Relaxed structures: Zn0.5Cd0.5Te/MgSe0.625Te0.375 on GaSb(110)

Each layer is strained to the substrate's lattice, and an alloy is one quasirandom cell.

Bulk Zn0.5Cd0.5Te, strained in its (110) plane (8 Cd, 16 Te and 8 Zn atoms), relaxed in r2SCAN+rVV10:
32
Lattice="8.6394 0 0 0 12.218 0 0 0 9.1702" pbc="T T T"
Te 2.158 4.542 1.145
Te 6.577 10.783 1.149
Zn 0.039 0.086 1.182
Cd 4.268 0.103 1.187
Zn 0.037 6.075 1.176
Zn 4.284 6.07 1.178
Te 6.482 4.654 1.266
Te 2.049 10.65 1.275
Te 0.007 1.611 3.32
Te 4.22 7.595 3.309
Te 4.321 1.741 3.438
Zn 6.529 3.143 3.407
Zn 2.12 3.152 3.407
Te 0.1 7.463 3.438
Zn 2.109 9.113 3.403
Cd 6.527 9.144 3.4
Te 6.573 4.548 5.617
Te 2.158 10.519 5.613
Cd 0.053 0.118 5.691
Cd 4.271 0.1 5.684
Te 2.058 4.433 5.735
Zn 0.037 6.07 5.698
Cd 4.275 6.12 5.691
Te 6.484 10.655 5.736
Te 4.216 1.616 8.019
Te 0.009 7.351 8.021
Te 0.104 1.492 8.137
Zn 2.113 3.14 8.058
Cd 6.522 3.169 8.06
Te 4.322 7.478 8.144
Cd 6.535 9.147 8.07
Cd 2.116 9.168 8.068

A superlattice of the two layers (16 Cd, 32 Mg, 20 Se, 44 Te and 16 Zn atoms), relaxed in r2SCAN:
128
Lattice="8.6394 0 0 0 12.218 0 0 0 35.6943" pbc="T T T"
Cd 4.276 0.152 1.018
Zn 0.031 0.163 1.066
Zn 0.027 6.151 1.103
Te 6.587 10.81 1.057
Te 2.149 4.604 1.171
Te 6.492 4.658 1.182
Zn 4.295 6.109 1.197
Te 2.042 10.714 1.217
Te 8.637 1.647 3.254
Te 4.323 1.768 3.322
Te 4.228 7.664 3.303
Zn 2.114 3.183 3.399
Zn 6.528 3.201 3.362
Te 0.083 7.531 3.382
Zn 2.105 9.181 3.363
Cd 6.522 9.244 3.365
Cd 0.047 0.169 5.639
Cd 4.258 0.168 5.609
Te 6.564 4.591 5.578
Zn 0.033 6.113 5.64
Te 2.152 10.572 5.584
Te 2.056 4.472 5.714
Cd 4.267 6.17 5.667
Te 6.472 10.721 5.715
Te 4.21 1.655 7.978
Zn 2.112 3.183 8.048
Cd 6.514 3.213 8.028
Te 0.007 7.391 7.979
Cd 2.109 9.218 8.043
Cd 6.535 9.193 8.041
Te 0.099 1.539 8.097
Te 4.316 7.53 8.113
Zn 0.032 0.139 10.32
Cd 4.266 0.157 10.338
Te 2.157 4.585 10.307
Zn 0.034 6.12 10.318
Zn 4.28 6.118 10.314
Te 6.575 10.832 10.294
Te 6.476 4.697 10.413
Te 2.042 10.706 10.421
Te 4.218 7.666 12.424
Te 0.002 1.663 12.459
Te 4.322 1.772 12.618
Zn 2.125 3.187 12.573
Zn 6.521 3.191 12.564
Te 0.097 7.516 12.581
Zn 2.105 9.175 12.558
Cd 6.527 9.211 12.562
Cd 0.046 0.168 14.825
Te 6.56 4.595 14.784
Zn 0.044 6.108 14.831
Cd 4.259 6.178 14.777
Te 2.161 10.582 14.782
Cd 4.26 0.189 14.919
Te 2.066 4.46 14.912
Te 6.468 10.721 14.899
Te 0.018 7.402 17.147
Cd 6.499 3.194 17.219
Te 4.301 7.499 17.231
Cd 6.516 9.173 17.21
Te 0.097 1.543 17.267
Te 4.203 1.604 17.336
Zn 2.117 3.177 17.264
Cd 2.123 9.238 17.25
Se 2.121 4.454 19.413
Mg 4.298 5.812 19.408
Se 6.511 4.539 19.522
Mg 0.019 5.948 19.536
Se 2.137 10.693 19.496
Te 6.494 10.736 19.52
Mg 0.133 0.035 19.596
Mg 4.178 0.011 19.629
Mg 6.487 2.914 21.5
Mg 2.042 9.122 21.514
Se 0.045 1.575 21.638
Mg 2.152 3.053 21.598
Se 0.054 7.495 21.624
Te 4.273 7.513 21.566
Mg 6.601 8.98 21.635
Se 4.277 1.578 21.667
Mg 0.01 0.217 23.828
Mg 4.313 0.175 23.839
Se 2.108 4.449 23.788
Te 6.539 4.462 23.799
Mg 4.2 5.908 23.788
Mg 0.133 6.111 23.821
Te 2.137 10.7 23.795
Te 6.506 10.711 23.792
Se 0.046 1.554 26.028
Se 4.283 1.566 26.019
Mg 2.149 3.044 25.966
Se 0.052 7.508 26.012
Te 4.286 7.526 26.002
Mg 6.608 9.016 25.964
Mg 6.498 2.919 26.085
Mg 2.048 9.145 26.082
Mg 4.2 0.04 28.113
Mg 0.125 0.08 28.141
Se 2.118 4.475 28.115
Se 6.538 4.475 28.122
Mg 4.326 5.799 28.142
Mg 0.014 5.996 28.131
Se 2.136 10.711 28.119
Te 6.508 10.715 28.128
Se 4.282 1.564 30.206
Mg 6.502 2.908 30.15
Mg 2.049 9.14 30.153
Se 0.05 1.546 30.26
Mg 2.149 3.044 30.261
Se 0.054 7.507 30.251
Te 4.285 7.517 30.29
Mg 6.607 9.007 30.287
Mg 4.319 0.16 32.38
Se 2.103 4.463 32.426
Te 6.551 4.467 32.425
Te 2.137 10.697 32.436
Mg 0.008 0.208 32.471
Mg 4.209 5.9 32.514
Mg 0.128 6.118 32.456
Te 6.51 10.707 32.452
Se 4.294 1.627 34.492
Mg 2.136 3.015 34.562
Mg 6.634 9.036 34.642
Se 0.038 1.531 34.694
Mg 6.508 2.913 34.701
Se 0.031 7.483 34.672
Te 4.31 7.558 34.715
Mg 2.024 9.084 34.68
